Relaxed point defects in Ca3SiO (Pnma)

Each is one defect in a periodic cell, named by the atoms that it adds and removes. Nearby atoms may have rearranged, and its site needn't be the most stable one. Unless it was free, the lattice is the bulk crystal's, which may come from another functional.

One O vacancy (Ca48O15Si16, charge +1, atomic moments summing to 0.2 μB), relaxed in r2SCAN:
79
Lattice="-13.2755 0 0 -6.6378 9.3962 6.6562 -6.6378 9.3962 -6.6562" pbc="T T T"
Ca -15.013 9.219 -5.077
Ca -8.453 9.183 -5.019
Ca -11.726 9.225 -4.897
Ca -18.284 9.19 -4.836
Ca -16.612 11.753 -3.588
Ca -9.954 11.753 -3.593
Si -6.683 7.066 -3.356
O -9.958 4.699 -3.329
O -3.32 4.699 -3.329
Si -13.313 7.041 -3.344
O -16.588 9.396 -3.314
O -9.972 9.396 -3.321
Si -19.883 11.726 -3.341
Si -13.243 11.747 -3.336
Ca -16.559 7.041 -3.051
Ca -9.987 7.042 -3.054
Ca -14.855 4.505 -1.755
Ca -21.487 13.905 -1.753
Ca -8.22 4.523 -1.742
Ca -14.846 9.6 -1.746
Ca -8.216 9.579 -1.741
Ca -14.868 13.87 -1.743
Ca -11.534 4.502 -1.593
Ca -4.889 4.504 -1.576
Ca -18.16 9.588 -1.557
Ca -11.536 9.605 -1.573
Ca -18.181 13.908 -1.59
Ca -11.531 13.866 -1.587
Ca -6.625 7.05 -0.266
Ca -13.265 7.055 -0.282
Ca -13.268 16.348 -0.289
Ca -19.899 16.442 -0.246
O -6.639 0.001 -0.001
Si -9.945 2.333 0
Si -3.247 2.322 -0.012
O -13.276 4.717 0
O -6.636 4.699 0
Si -16.639 7.046 0.007
Si -9.99 7.043 0.003
O -13.277 9.397 -0.001
O -6.639 9.397 -0.001
Si -9.914 11.747 -0.008
Si -16.564 11.751 -0.004
O -19.917 14.094 -0.001
O -13.278 14.077 -0.002
Si -23.307 16.472 0.011
Si -16.609 16.46 -0.001
Ca -6.654 2.352 0.245
Ca -13.286 2.446 0.288
Ca -19.929 11.744 0.265
Ca -13.288 11.739 0.281
Ca -15.022 4.928 1.586
Ca -8.373 4.885 1.588
Ca -15.018 9.189 1.572
Ca -8.394 9.206 1.556
Ca -21.665 14.289 1.574
Ca -15.02 14.291 1.592
Ca -11.686 4.924 1.742
Ca -18.337 9.215 1.74
Ca -11.708 9.194 1.744
Ca -18.334 14.27 1.741
Ca -5.066 4.889 1.752
Ca -11.699 14.289 1.754
Ca -9.995 11.752 3.05
Ca -16.567 11.752 3.053
O -9.958 4.699 3.328
O -3.32 4.699 3.328
Si -13.311 7.047 3.334
Si -6.671 7.067 3.34
O -16.582 9.398 3.319
O -9.966 9.398 3.313
Si -13.241 11.752 3.342
Si -19.871 11.727 3.356
Ca -16.599 7.041 3.592
Ca -9.941 7.041 3.587
Ca -8.27 9.603 4.834
Ca -14.828 9.568 4.896
Ca -18.101 9.611 5.017
Ca -11.54 9.575 5.075

One Si vacancy (Ca48O16Si15, charge +2), relaxed in r2SCAN:
79
Lattice="-13.2755 0 0 -6.6378 9.3962 6.6562 -6.6378 9.3962 -6.6562" pbc="T T T"
O -19.913 9.406 -6.643
Ca -15.002 9.228 -5.068
Ca -8.425 9.169 -5.121
Ca -18.266 9.15 -4.98
Ca -11.707 9.224 -4.91
Ca -10.073 11.747 -3.551
Ca -16.508 11.746 -3.528
Si -13.306 7.05 -3.335
Si -6.665 7.105 -3.338
O -16.605 9.403 -3.33
O -9.948 9.407 -3.334
Si -13.255 11.748 -3.33
O -16.607 14.09 -3.329
Ca -16.562 7.038 -3.097
Ca -9.97 7.043 -3.102
Ca -14.853 4.532 -1.756
Ca -8.228 4.531 -1.738
Ca -8.266 9.484 -1.702
Ca -14.844 9.558 -1.747
Ca -14.846 13.934 -1.742
Ca -21.542 14.01 -1.699
Ca -11.54 4.528 -1.6
Ca -4.889 4.518 -1.581
Ca -11.544 9.561 -1.583
Ca -11.546 13.933 -1.584
Ca -18.121 9.464 -1.538
Ca -18.126 14.028 -1.539
Ca -13.273 7.052 -0.258
Ca -13.273 16.442 -0.254
Ca -6.632 7.035 -0.225
Ca -19.908 16.459 -0.223
Si -16.611 11.746 -0.053
Si -9.869 11.746 -0.06
O -6.638 0.007 -0.004
Si -3.245 2.35 0.035
Si -9.976 2.351 0.048
O -13.276 4.692 0.013
O -6.638 4.694 -0.004
Si -16.636 7.056 -0.006
Si -9.975 7.058 -0.012
O -19.911 9.408 -0.017
O -13.275 9.399 0
O -19.911 14.087 -0.016
O -13.275 14.093 0.002
Si -23.252 16.436 -0.011
Si -16.634 16.437 -0.005
Ca -13.286 2.352 0.159
Ca -6.651 2.351 0.238
Ca -13.286 11.746 0.235
Ca -19.91 11.748 0.325
Ca -15.062 4.933 1.535
Ca -8.361 4.87 1.593
Ca -15.018 9.217 1.579
Ca -8.375 9.214 1.586
Ca -21.649 14.279 1.588
Ca -15.015 14.274 1.584
Ca -5.067 4.873 1.744
Ca -11.625 4.952 1.673
Ca -11.702 9.208 1.747
Ca -11.7 14.284 1.747
Ca -18.341 9.214 1.754
Ca -18.338 14.279 1.75
Ca -16.618 11.748 3.065
Ca -9.951 11.748 3.059
O -16.584 4.692 3.323
Si -13.304 6.99 3.318
Si -6.668 7.045 3.322
O -16.594 9.401 3.322
O -9.957 9.403 3.322
Si -13.247 11.748 3.333
O -16.595 14.094 3.323
O -9.955 14.092 3.322
Si -19.879 11.746 3.356
Ca -16.609 7.056 3.556
Ca -9.924 7.06 3.563
Ca -14.862 9.567 4.914
Ca -8.214 9.565 4.898
Ca -18.176 9.57 5.057
Ca -11.526 9.581 5.077

One Ca vacancy (Ca47O16Si16, charge -2), relaxed in r2SCAN:
79
Lattice="-13.2755 0 0 -6.6378 9.3962 6.6562 -6.6378 9.3962 -6.6562" pbc="T T T"
O -13.269 9.397 -6.65
O -19.899 9.403 -6.646
Ca -15.016 9.266 -5.073
Ca -8.362 9.279 -5.062
Ca -18.335 9.155 -4.916
Ca -11.69 9.248 -4.924
Ca -16.754 11.814 -3.661
Ca -9.948 11.748 -3.559
O -16.588 4.702 -3.318
O -9.951 4.699 -3.32
Si -6.655 7.018 -3.337
Si -13.294 7.058 -3.319
O -16.611 9.405 -3.343
O -9.965 9.396 -3.341
Si -19.972 11.655 -3.259
Si -13.238 11.728 -3.322
O -23.211 14.091 -3.321
O -16.54 14.078 -3.3
Ca -16.574 7.045 -3.098
Ca -9.962 7.047 -3.136
Ca -8.157 4.546 -1.811
Ca -18.312 13.967 -1.83
Ca -14.902 13.958 -1.776
Ca -14.835 4.563 -1.688
Ca -14.862 9.526 -1.747
Ca -8.257 9.51 -1.705
Ca -4.883 4.545 -1.573
Ca -11.556 9.537 -1.603
Ca -18.188 9.567 -1.599
Ca -21.594 13.923 -1.639
Ca -11.584 13.937 -1.626
Ca -11.443 4.575 -1.405
Ca -6.64 7.04 -0.184
Ca -19.903 16.444 -0.211
Ca -13.286 16.438 -0.227
Si -9.851 2.263 -0.087
O -13.305 4.685 -0.056
Si -9.902 7.167 -0.077
Si -3.296 2.334 -0.007
O -6.653 4.695 -0.007
Si -16.613 7.036 0.014
Ca -13.091 6.981 -0.022
O -19.903 9.395 0.008
O -13.27 9.394 0.007
Si -16.589 11.755 0
Si -9.959 11.759 0.026
O -19.923 14.096 -0.015
O -13.287 14.096 -0.01
Si -23.264 16.419 0.009
Si -16.62 16.455 -0.024
Ca -6.648 2.354 0.221
Ca -19.897 11.745 0.186
Ca -13.329 11.752 0.172
Ca -13.131 2.417 0.32
Ca -8.573 4.84 1.483
Ca -15.014 9.227 1.577
Ca -8.349 9.243 1.616
Ca -15.032 14.249 1.559
Ca -21.613 14.254 1.635
Ca -14.74 4.845 1.738
Ca -5.029 4.85 1.721
Ca -18.319 9.245 1.731
Ca -11.69 9.383 1.738
Ca -18.317 14.231 1.72
Ca -11.682 14.222 1.728
Ca -16.623 11.748 3.139
Ca -9.921 11.752 3.159
Ca -10.131 6.976 3.341
Si -6.649 7.046 3.319
O -16.6 9.396 3.317
O -9.961 9.393 3.319
Si -19.89 11.739 3.312
Si -13.234 11.761 3.306
Si -13.337 7.157 3.377
Ca -16.57 7.041 3.517
Ca -14.846 9.547 4.9
Ca -8.232 9.521 4.933
Ca -18.184 9.548 5.059
Ca -11.534 9.514 5.068

One interstitial Si atom (Ca48O16Si17, charge +2), loosely relaxed in r2SCAN:
81
Lattice="-13.2755 0 0 -6.6378 9.3962 6.6562 -6.6378 9.3962 -6.6562" pbc="T T T"
O -19.879 9.395 -6.628
O -13.308 9.387 -6.627
Ca -11.641 9.308 -4.969
Ca -8.34 9.369 -5.05
Ca -14.901 9.032 -4.823
Ca -18.345 9.083 -4.761
Ca -10.006 11.728 -3.406
O -3.324 4.646 -3.284
Si -13.273 7.021 -3.269
Si -6.659 7.03 -3.289
Ca -9.898 7.099 -3.287
O -9.953 9.407 -3.32
Si -19.882 11.718 -3.299
Si -13.286 11.702 -3.289
O -16.592 14.059 -3.317
O -9.96 14.068 -3.3
O -16.593 9.25 -3.13
Ca -16.589 11.669 -3.081
Ca -16.61 6.953 -2.972
Ca -8.137 4.781 -1.912
Ca -11.669 4.868 -1.793
Ca -14.819 14.024 -1.769
Ca -14.896 4.463 -1.662
Ca -8.239 9.47 -1.696
Ca -21.518 13.962 -1.7
Ca -14.884 9.413 -1.603
Ca -11.583 9.409 -1.607
Ca -18.212 14.021 -1.613
Ca -11.526 14.015 -1.556
Ca -4.909 4.45 -1.536
Ca -18.207 9.42 -1.503
Si -9.921 2.825 -0.919
Ca -19.926 16.457 -0.226
Ca -13.287 16.46 -0.171
Ca -6.621 7.003 -0.09
Si -3.306 2.312 0.049
O -13.247 4.659 0.011
O -6.675 4.652 0.007
Ca -13.336 7.005 -0.04
Si -9.973 7.01 -0.016
O -13.266 9.365 0.047
O -6.65 9.366 0.046
Si -16.576 11.742 -0.027
Si -9.943 11.72 0.001
O -19.927 14.103 -0.005
O -13.26 14.102 -0.007
Si -23.245 16.441 0.015
Si -16.61 16.488 -0.024
Si -16.615 6.997 0.099
Ca -13.273 11.735 0.143
Ca -13.159 2.328 0.169
Ca -6.733 2.316 0.211
Ca -19.895 11.737 0.178
Si -9.969 1.71 0.855
Ca -15.025 14.244 1.495
Ca -15.001 4.715 1.632
Ca -8.403 4.781 1.585
Ca -8.356 9.231 1.625
Ca -21.622 14.244 1.647
Ca -18.311 14.305 1.645
Ca -11.668 4.785 1.742
Ca -11.662 9.239 1.726
Ca -14.965 9.275 1.676
Ca -5.058 4.768 1.762
Ca -18.33 9.228 1.773
Ca -11.699 14.231 1.77
Ca -16.638 11.806 2.944
Ca -9.961 11.723 3.118
O -16.596 14.202 3.17
Si -13.285 7.02 3.33
Si -6.657 7.024 3.339
O -16.598 9.404 3.343
O -9.958 9.388 3.337
Si -19.885 11.742 3.33
Si -13.282 11.735 3.32
Ca -16.562 7.024 3.466
Ca -9.95 7.043 3.513
Ca -18.198 9.469 5.049
Ca -14.904 9.507 4.962
Ca -8.251 9.531 4.962
Ca -11.573 9.541 5.05

One interstitial Si atom (Ca48O16Si17, charge +4), loosely relaxed in r2SCAN:
81
Lattice="-13.2755 0 0 -6.6378 9.3962 6.6562 -6.6378 9.3962 -6.6562" pbc="T T T"
Ca -8.36 9.343 -5.053
Ca -15.001 9.363 -5.068
Ca -18.323 9.25 -4.935
Ca -11.673 9.208 -4.935
Ca -10.007 11.751 -3.53
Si -6.678 7.047 -3.377
Ca -16.745 11.704 -3.41
Si -19.908 11.754 -3.354
O -9.95 4.705 -3.311
Si -13.239 7.046 -3.276
O -16.587 9.385 -3.339
O -9.951 9.387 -3.31
Si -13.251 11.755 -3.34
O -16.629 14.033 -3.294
Ca -16.53 7.046 -3.186
Ca -9.86 7.046 -3.245
Ca -14.864 4.549 -1.733
Ca -11.59 4.52 -1.652
Ca -8.192 4.475 -1.748
Ca -14.866 9.543 -1.731
Ca -11.592 9.575 -1.653
Ca -8.193 9.617 -1.748
Ca -21.513 13.912 -1.742
Ca -14.928 13.904 -1.7
Ca -4.879 4.57 -1.614
Ca -18.158 9.522 -1.617
Ca -11.53 13.947 -1.577
Ca -18.21 13.973 -1.587
Ca -6.443 7.046 -0.432
Ca -19.996 16.442 -0.186
Ca -13.384 7.046 -0.146
Si -9.971 2.339 -0.02
Si -3.29 2.356 -0.005
O -6.596 4.634 -0.049
O -13.249 4.71 -0.004
Si -16.613 7.048 -0.007
O -13.249 9.382 -0.004
O -19.872 9.457 -0.05
Si -16.566 11.735 -0.005
Si -9.969 11.751 -0.019
O -19.919 14.105 -0.003
O -13.286 14.103 -0.023
Si -23.287 16.443 -0.03
Si -16.598 16.442 0.023
Ca -13.351 16.442 -0.048
O -19.918 18.78 -0.002
Ca -6.465 2.307 0.099
Si -9.82 7.044 0.139
Ca -19.744 11.785 0.099
Ca -13.26 2.346 0.17
Ca -13.261 11.747 0.172
Ca -8.345 4.296 1.609
Ca -14.997 4.783 1.593
Ca -14.994 9.309 1.596
Ca -8.345 9.791 1.611
Ca -21.642 14.126 1.586
Ca -15 14.145 1.601
Ca -5.022 4.823 1.67
Si -8.237 7.043 1.691
Ca -18.295 9.273 1.667
Ca -11.687 14.239 1.724
Ca -18.312 14.279 1.722
Ca -11.691 4.774 1.759
Ca -11.691 9.318 1.758
Ca -16.644 11.737 3.129
Ca -10.106 11.783 3.246
O -3.342 4.714 3.314
Si -13.28 7.046 3.308
Si -6.72 7.05 3.299
O -16.617 9.379 3.315
Si -19.888 11.737 3.315
Si -13.27 11.736 3.302
O -23.225 14.103 3.317
O -9.991 9.455 3.362
Ca -16.448 7.046 3.489
Ca -10.177 7.047 3.691
Ca -14.876 9.577 4.916
Ca -8.29 9.585 4.958
Ca -18.169 9.539 5.078
Ca -11.573 9.516 5.068
O -6.648 9.385 6.634

One interstitial Si atom (Ca48O16Si17, charge -2), relaxed in r2SCAN:
81
Lattice="-13.2755 0 0 -6.6378 9.3962 6.6562 -6.6378 9.3962 -6.6562" pbc="T T T"
Ca -18.224 9.016 -5.02
Ca -8.329 9.026 -5.026
Ca -14.96 9.636 -4.978
Ca -11.592 9.64 -4.972
Si -6.634 6.877 -3.325
Ca -16.269 7.009 -3.326
Si -13.274 7.047 -3.326
Ca -10.277 7.01 -3.334
O -16.546 9.324 -3.328
O -10 9.324 -3.327
Si -19.91 10.594 -3.332
Ca -17.149 11.746 -3.33
Si -13.275 11.746 -3.331
Ca -9.399 11.744 -3.324
Si -19.912 12.896 -3.326
Ca -8.299 4.865 -1.66
Ca -4.968 4.86 -1.656
Ca -14.954 9.644 -1.684
Ca -11.585 9.639 -1.677
Ca -14.956 13.848 -1.682
Ca -11.585 13.851 -1.678
Ca -14.914 4.451 -1.642
Ca -11.628 4.455 -1.638
Ca -18.219 9.03 -1.631
Ca -8.321 9.018 -1.637
Ca -21.598 14.471 -1.636
Ca -18.217 14.462 -1.63
Ca -19.916 11.746 -0.559
Ca -6.639 2.349 -0.251
Ca -13.275 7.085 -0.323
Ca -13.277 16.404 -0.322
O -6.635 0.026 0.019
Si -9.957 2.349 0
Si -3.313 2.347 0.002
O -6.636 4.672 0.02
O -13.273 4.768 -0.047
Si -16.593 7.047 -0.002
Si -9.952 7.049 -0.002
O -6.635 9.326 0.048
O -13.273 9.421 -0.018
Si -16.599 11.743 0.004
Si -9.95 11.743 0.005
O -13.274 14.068 -0.019
O -19.91 14.164 0.048
Si -23.228 16.445 -0.002
Si -16.593 16.442 -0.003
O -13.273 18.723 -0.048
Ca -6.63 7.008 0.324
Ca -13.272 11.745 0.251
Ca -19.905 16.483 0.323
Ca -13.271 2.348 0.56
Ca -14.966 5.07 1.63
Ca -11.583 5.078 1.635
Ca -18.272 9.642 1.645
Ca -8.28 9.636 1.638
Ca -21.557 13.856 1.636
Ca -18.27 13.851 1.642
Ca -8.323 4.459 1.678
Ca -4.953 4.453 1.683
Ca -14.941 9.228 1.656
Ca -11.61 9.227 1.662
Ca -14.941 14.26 1.656
Ca -11.61 14.261 1.661
O -16.637 4.77 3.328
O -9.908 4.771 3.328
Si -6.634 7.047 3.331
Ca -16.914 7.084 3.325
Ca -9.63 7.084 3.333
Si -13.273 7.217 3.329
O -16.608 9.421 3.328
O -9.937 9.42 3.328
Si -19.913 11.746 3.326
Ca -16.337 11.746 3.331
Si -13.275 11.747 3.326
Ca -10.211 11.745 3.326
O -16.608 14.07 3.328
O -9.938 14.069 3.328
Ca -14.933 9.232 4.992
Ca -11.606 9.235 4.999
Ca -18.264 9.64 5.02
Ca -8.275 9.642 5.014

One interstitial Si atom (Ca48O16Si17, charge +3, atomic moments summing to 0.4 μB), loosely relaxed in r2SCAN:
81
Lattice="-13.2755 0 0 -6.6378 9.3962 6.6562 -6.6378 9.3962 -6.6562" pbc="T T T"
Ca -15.014 9.419 -5.081
Ca -8.378 9.411 -5.06
Ca -11.68 9.121 -4.925
Ca -18.332 9.281 -4.921
Ca -10.146 11.772 -3.553
Si -6.671 7.048 -3.481
Ca -16.749 11.73 -3.374
Si -19.897 11.774 -3.382
O -9.959 4.697 -3.311
O -16.583 9.398 -3.341
O -9.959 9.394 -3.31
Si -13.277 11.76 -3.347
O -16.621 14.051 -3.31
Ca -16.522 7.046 -3.238
Si -13.245 7.047 -3.237
Ca -9.751 7.046 -3.198
Ca -8.193 4.371 -1.766
Ca -14.847 4.559 -1.756
Ca -14.846 9.533 -1.757
Ca -8.19 9.721 -1.769
Ca -21.507 13.846 -1.759
Ca -14.912 13.936 -1.697
Ca -11.569 4.598 -1.625
Ca -4.845 4.576 -1.585
Ca -18.12 9.515 -1.585
Ca -11.569 9.497 -1.624
Ca -11.535 14.03 -1.562
Ca -18.203 14.073 -1.583
Ca -6.544 7.045 -0.619
Ca -20.09 16.442 -0.197
O -6.597 4.6 -0.094
Ca -13.435 7.046 -0.086
O -19.872 9.491 -0.094
O -0.011 0.006 0
Si -9.997 2.33 -0.039
Si -3.27 2.34 -0.036
O -13.263 4.715 -0.005
Si -16.636 7.048 -0.031
O -13.263 9.377 -0.004
Si -16.547 11.752 -0.035
Si -9.995 11.762 -0.04
O -19.921 14.108 -0.001
O -13.287 14.086 0
Si -23.268 16.442 0.004
Si -16.613 16.442 0.016
Ca -13.383 16.442 0.036
O -19.921 18.777 -0.001
Ca -6.374 2.304 0.139
Ca -13.226 2.352 0.124
Ca -13.226 11.74 0.126
Ca -19.651 11.788 0.138
Si -9.699 7.042 0.264
Ca -8.394 4.317 1.561
Ca -15.052 4.722 1.569
Ca -15.053 9.37 1.569
Ca -8.396 9.775 1.56
Ca -21.652 14.069 1.574
Ca -15.016 14.076 1.598
Ca -5.13 5.008 1.704
Si -7.881 7.047 1.729
Ca -18.408 9.087 1.705
Ca -11.693 14.209 1.735
Ca -18.317 14.366 1.73
Ca -11.723 4.796 1.771
Ca -11.725 9.295 1.773
Ca -16.786 11.716 3.105
O -3.364 4.721 3.306
Si -13.282 7.046 3.318
O -16.639 9.371 3.306
O -9.983 9.436 3.346
Si -19.916 11.731 3.308
Si -13.26 11.717 3.275
Ca -10.111 11.758 3.283
O -23.221 14.092 3.315
Ca -16.381 7.046 3.51
Ca -10.047 7.046 3.56
Si -6.682 7.046 3.618
Ca -14.867 9.643 4.897
Ca -8.272 9.551 4.956
Ca -11.563 9.416 5.074
Ca -18.172 9.456 5.095

One interstitial Si atom (Ca48O16Si17, charge -1, atomic moments summing to 0.4 μB), relaxed in r2SCAN:
81
Lattice="-13.2755 0 0 -6.6378 9.3962 6.6562 -6.6378 9.3962 -6.6562" pbc="T T T"
Ca -18.204 9.026 -5.021
Ca -8.35 9.025 -5.031
Ca -14.954 9.632 -4.979
Ca -11.599 9.63 -4.972
Si -6.633 6.891 -3.325
Ca -16.271 7.009 -3.329
Si -13.27 7.032 -3.322
Ca -10.271 7.009 -3.328
O -16.543 9.328 -3.327
O -10.002 9.328 -3.328
Si -19.912 10.626 -3.341
Ca -17.105 11.745 -3.318
Si -13.276 11.745 -3.329
Ca -9.444 11.745 -3.334
Si -19.913 12.865 -3.316
Ca -8.296 4.86 -1.663
Ca -4.97 4.859 -1.659
Ca -14.946 9.629 -1.682
Ca -11.59 9.633 -1.676
Ca -14.946 13.861 -1.683
Ca -11.591 13.857 -1.678
Ca -14.918 4.474 -1.643
Ca -11.623 4.47 -1.637
Ca -18.2 9.031 -1.633
Ca -8.338 9.03 -1.639
Ca -21.617 14.465 -1.634
Ca -18.198 14.463 -1.628
Ca -19.903 11.75 -0.45
Ca -13.273 7.081 -0.3
Ca -13.274 16.408 -0.304
Ca -6.634 2.349 -0.249
O -6.635 0.023 0.016
Si -9.977 2.348 0.016
Si -3.294 2.349 0.014
O -13.273 4.742 -0.013
O -6.635 4.675 0.017
Si -16.595 7.048 -0.003
Si -9.954 7.047 -0.001
O -13.272 9.419 -0.016
O -6.635 9.352 0.014
Si -16.615 11.745 -0.011
Si -9.929 11.746 -0.011
O -19.91 14.143 0.021
O -13.272 14.071 -0.016
Si -23.23 16.444 -0.001
Si -16.594 16.442 -0.003
O -13.273 18.744 -0.02
Ca -13.274 11.745 0.244
Ca -6.637 7.013 0.305
Ca -19.912 16.479 0.309
Ca -13.282 2.344 0.449
Ca -14.985 5.065 1.631
Ca -11.569 5.063 1.639
Ca -18.267 9.621 1.646
Ca -8.286 9.623 1.636
Ca -21.561 13.87 1.64
Ca -18.266 13.872 1.649
Ca -8.316 4.463 1.677
Ca -4.961 4.465 1.682
Ca -14.94 9.232 1.658
Ca -11.613 9.235 1.665
Ca -14.939 14.259 1.659
Ca -11.612 14.256 1.665
O -16.64 4.766 3.327
O -9.905 4.766 3.328
Ca -16.909 7.085 3.324
Ca -9.634 7.085 3.322
Si -6.632 7.063 3.329
Si -13.271 7.203 3.328
O -16.608 9.42 3.328
O -9.937 9.42 3.327
Si -19.914 11.745 3.327
Ca -16.352 11.745 3.33
Si -13.277 11.745 3.325
Ca -10.199 11.745 3.331
O -23.213 14.071 3.329
O -16.608 14.071 3.33
Ca -14.933 9.233 4.992
Ca -11.607 9.234 4.997
Ca -18.26 9.623 5.017
Ca -8.279 9.618 5.009

One interstitial Ca atom (Ca49O16Si16, charge +2), relaxed in r2SCAN:
81
Lattice="-13.2755 0 0 -6.6378 9.3962 6.6562 -6.6378 9.3962 -6.6562" pbc="T T T"
O -19.685 9.388 -6.465
Ca -17.341 9.332 -5.934
Ca -8.542 9.207 -5.195
Ca -11.597 9.229 -5.012
Ca -14.651 9.216 -4.818
Ca -19.121 9.312 -4.098
O -16.783 9.388 -3.561
Ca -16.574 11.767 -3.597
Ca -9.923 11.753 -3.57
O -9.948 9.392 -3.363
Si -6.746 6.844 -3.281
Si -13.262 7.043 -3.317
Si -13.279 11.713 -3.346
Ca -16.645 7.034 -3.178
Si -19.957 11.849 -3.237
Ca -9.923 7.04 -3.097
Ca -8.228 4.536 -1.749
Ca -14.901 4.558 -1.695
Ca -11.567 4.551 -1.655
Ca -11.597 9.56 -1.682
Ca -21.545 13.956 -1.683
Ca -14.864 13.959 -1.741
Ca -4.928 4.503 -1.634
Ca -14.888 9.538 -1.65
Ca -8.327 9.577 -1.635
Ca -18.2 13.94 -1.633
Ca -11.557 13.893 -1.648
Ca -18.054 9.631 -1.404
Ca -6.624 7.048 -0.278
Ca -19.908 16.439 -0.264
Ca -13.237 7.049 -0.225
Ca -13.179 16.428 -0.187
Si -9.858 2.46 -0.132
Si -16.587 7.075 -0.051
Si -23.103 16.247 -0.093
Si -3.27 2.315 -0.019
O -13.259 4.697 0
O -6.61 4.703 -0.007
Si -9.952 7.066 -0.01
O -19.881 9.404 -0.008
O -13.27 9.396 -0.027
Si -9.943 11.73 -0.007
Si -16.538 11.764 -0.026
O -19.884 14.097 0.003
O -13.248 14.093 -0.023
Si -16.587 16.44 -0.047
Ca -13.269 2.368 0.232
Ca -6.64 2.357 0.206
Ca -13.273 11.741 0.199
Ca -19.934 11.761 0.22
Ca -14.96 4.898 1.63
Ca -8.329 4.903 1.578
Ca -18.236 9.178 1.639
Ca -8.285 9.219 1.642
Ca -11.6 9.256 1.645
Ca -21.569 14.236 1.645
Ca -14.979 14.244 1.58
Ca -11.646 4.897 1.69
Ca -5.01 4.88 1.691
Ca -14.913 9.223 1.652
Ca -11.639 14.167 1.686
Ca -18.277 14.283 1.686
Ca -9.936 11.739 3.091
Ca -16.56 11.761 3.068
O -16.592 4.7 3.299
O -9.943 4.699 3.294
Si -13.266 7.063 3.303
Si -6.623 7.077 3.342
O -16.599 9.404 3.294
O -9.932 9.395 3.32
Si -13.245 11.729 3.3
Si -19.93 11.767 3.315
O -23.228 14.092 3.318
O -16.595 14.095 3.292
Ca -9.961 7.049 3.522
Ca -16.574 7.048 3.559
Ca -18.431 9.615 4.686
Ca -8.315 9.538 4.943
Ca -14.875 9.577 4.926
Ca -11.608 9.561 4.971
O -13.25 9.393 6.655

O in place of one Si atom (Ca48O17Si15, charge +2), relaxed in r2SCAN:
80
Lattice="-13.2755 0 0 -6.6378 9.3962 6.6562 -6.6378 9.3962 -6.6562" pbc="T T T"
O -13.278 9.406 -6.644
Ca -8.43 9.102 -5.123
Ca -15.065 9.304 -5.107
Ca -18.369 9.185 -4.87
Ca -11.736 9.273 -4.818
O -20.776 10.942 -3.973
Ca -9.716 11.722 -3.689
Ca -16.41 11.758 -3.418
O -9.957 4.684 -3.301
Si -13.293 7.028 -3.345
Si -6.616 7.043 -3.306
O -16.607 9.412 -3.302
O -9.967 9.363 -3.313
Si -13.255 11.744 -3.338
O -16.594 14.1 -3.313
Ca -16.501 7.024 -3.154
Ca -10.011 7.046 -2.98
Ca -7.992 9.666 -2.043
Ca -14.721 9.502 -1.807
Ca -5.025 4.609 -1.712
Ca -11.621 13.785 -1.732
Ca -11.669 4.355 -1.636
Ca -14.958 4.458 -1.604
Ca -8.347 4.501 -1.62
Ca -14.907 14.004 -1.639
Ca -18.149 14.203 -1.569
Ca -11.388 9.671 -1.506
Ca -21.674 14.169 -1.535
Ca -17.967 9.336 -1.405
Ca -13.174 7.044 -0.323
Ca -13.177 16.462 -0.314
Ca -6.735 7.065 -0.203
Si -3.347 2.365 -0.066
O -19.881 9.45 -0.077
Si -16.646 11.765 -0.109
Ca -19.926 16.479 -0.084
O -13.274 0.009 0.005
O -6.646 4.698 -0.007
Si -16.611 7.041 -0.015
Si -9.967 7.048 0.043
O -13.25 9.392 0.005
Si -9.806 11.815 -0.043
O -19.891 14.107 -0.006
O -13.252 14.095 -0.01
Si -16.614 16.407 -0.036
Si -23.23 16.469 0.019
O -13.29 4.668 0.093
Ca -6.584 2.343 0.2
Si -10 2.384 0.162
Ca -13.348 11.744 0.239
Ca -19.831 11.777 0.302
Ca -13.497 2.298 0.604
Ca -8.453 9.351 1.436
Ca -15.055 9.16 1.548
Ca -4.949 4.827 1.628
Ca -11.491 4.973 1.582
Ca -14.983 5.155 1.628
Ca -11.561 14.285 1.6
Ca -8.243 4.817 1.695
Ca -21.515 14.177 1.738
Ca -18.232 14.3 1.713
Ca -14.889 14.368 1.703
Ca -18.426 9.241 1.829
Ca -11.757 9.191 1.805
Ca -16.549 11.75 2.993
Ca -10.043 11.745 3.13
O -16.537 4.702 3.312
Si -6.649 7.026 3.296
O -16.613 9.416 3.334
O -9.953 9.413 3.303
Si -13.311 11.717 3.306
Si -19.884 11.758 3.294
O -9.952 14.086 3.327
Si -13.271 6.95 3.379
Ca -9.811 7.094 3.479
Ca -16.753 7.088 3.613
Ca -14.843 9.52 4.894
Ca -8.16 9.619 4.857
Ca -11.478 9.485 5.131
Ca -18.163 9.75 5.144
